Relaxed crystal structures

AgCuHgGeS4 (I-4), relaxed in r2SCAN+rVV10:
{"group": "I-4", "cell": {"a": 5.61, "c": 10.728}, "sites": [["Ag", "2a", 0, 0, 0], ["Cu", "2b", 0, 0, 0.5], ["Hg", "2c", 0, 0.5, 0.25], ["Ge", "2d", 0, 0.5, 0.75], ["S", "8g", 0.2057, 0.2576, 0.6233]]}

AgCuHgGeS4 (I-4), relaxed in r2SCAN+rVV10:
{"group": "I-4", "cell": {"a": 5.687, "c": 10.444}, "sites": [["Ag", "2a", 0, 0, 0], ["Ge", "2b", 0, 0, 0.5], ["Cu", "2c", 0, 0.5, 0.25], ["Hg", "2d", 0, 0.5, 0.75], ["S", "8g", 0.2518, 0.2945, 0.1232]]}

Ag2HgGeS4 (I-4), relaxed in r2SCAN+rVV10:
{"group": "I-4", "cell": {"a": 5.775, "c": 10.95}, "sites": [["Ag", "2a", 0, 0, 0], ["Ge", "2b", 0, 0, 0.5], ["Ag", "2c", 0, 0.5, 0.25], ["Hg", "2d", 0, 0.5, 0.75], ["S", "8g", 0.2714, 0.2768, 0.1144]]}

Ag2HgSiSe2S2 (C2), relaxed in r2SCAN+rVV10:
{"group": "C2", "cell": {"a": 8.28, "b": 10.946, "c": 6.014, "beta": 136.07}, "sites": [["Ag", "2a", 0, 0.02, 0], ["Si", "2a", 0, 0.5115, 0], ["Ag", "2b", 0, 0.7255, 0.5], ["Hg", "2b", 0, 0.2688, 0.5], ["S", "4c", 0.278, 0.119, -0.0142], ["Se", "4c", 0.7419, 0.8935, 0.4528]]}

Ag2HgSiSe2S2 (P1), relaxed in r2SCAN+rVV10:
{"group": "P1", "cell": {"a": 6.005, "b": 5.732, "c": 6.764, "alpha": 65.58, "beta": 64.22, "gamma": 90.34}, "sites": [["Ag", "1a", 0.98, 0.05, 0.04], ["Si", "1a", 0.487, 0.4962, 0.0245], ["Ag", "1a", 0.7511, 0.2142, 0.4451], ["Hg", "1a", 0.2475, 0.675, 0.5437], ["S", "1a", 0.1881, 0.1523, 0.2626], ["S", "1a", 0.6249, 0.6151, 0.219], ["Se", "1a", 0.3573, 0.8377, 0.8074], ["Se", "1a", 0.8011, 0.3753, 0.7637]]}

Ag2HgSiSe2S2 (P1), relaxed in r2SCANh:
{"group": "P1", "cell": {"a": 6.021, "b": 5.798, "c": 6.835, "alpha": 65.61, "beta": 64.17, "gamma": 90.33}, "sites": [["Ag", "1a", 0.98, 0.05, 0.04], ["Si", "1a", 0.488, 0.5109, 0.0253], ["Ag", "1a", 0.753, 0.246, 0.4543], ["Hg", "1a", 0.2457, 0.7154, 0.5374], ["S", "1a", 0.1857, 0.1747, 0.2544], ["S", "1a", 0.6129, 0.6274, 0.2255], ["Se", "1a", 0.3674, 0.8524, 0.8049], ["Se", "1a", 0.8082, 0.3943, 0.7719]]}

Ag2HgSiSe2S2 (C2), relaxed in r2SCANh:
{"group": "C2", "cell": {"a": 8.321, "b": 11.021, "c": 5.999, "beta": 135.66}, "sites": [["Ag", "2a", 0, 0.02, 0], ["Si", "2a", 0, 0.5146, 0], ["Ag", "2b", 0, 0.7345, 0.5], ["Hg", "2b", 0, 0.2662, 0.5], ["S", "4c", 0.2809, 0.1214, -0.0109], ["Se", "4c", 0.7352, 0.8969, 0.4487]]}
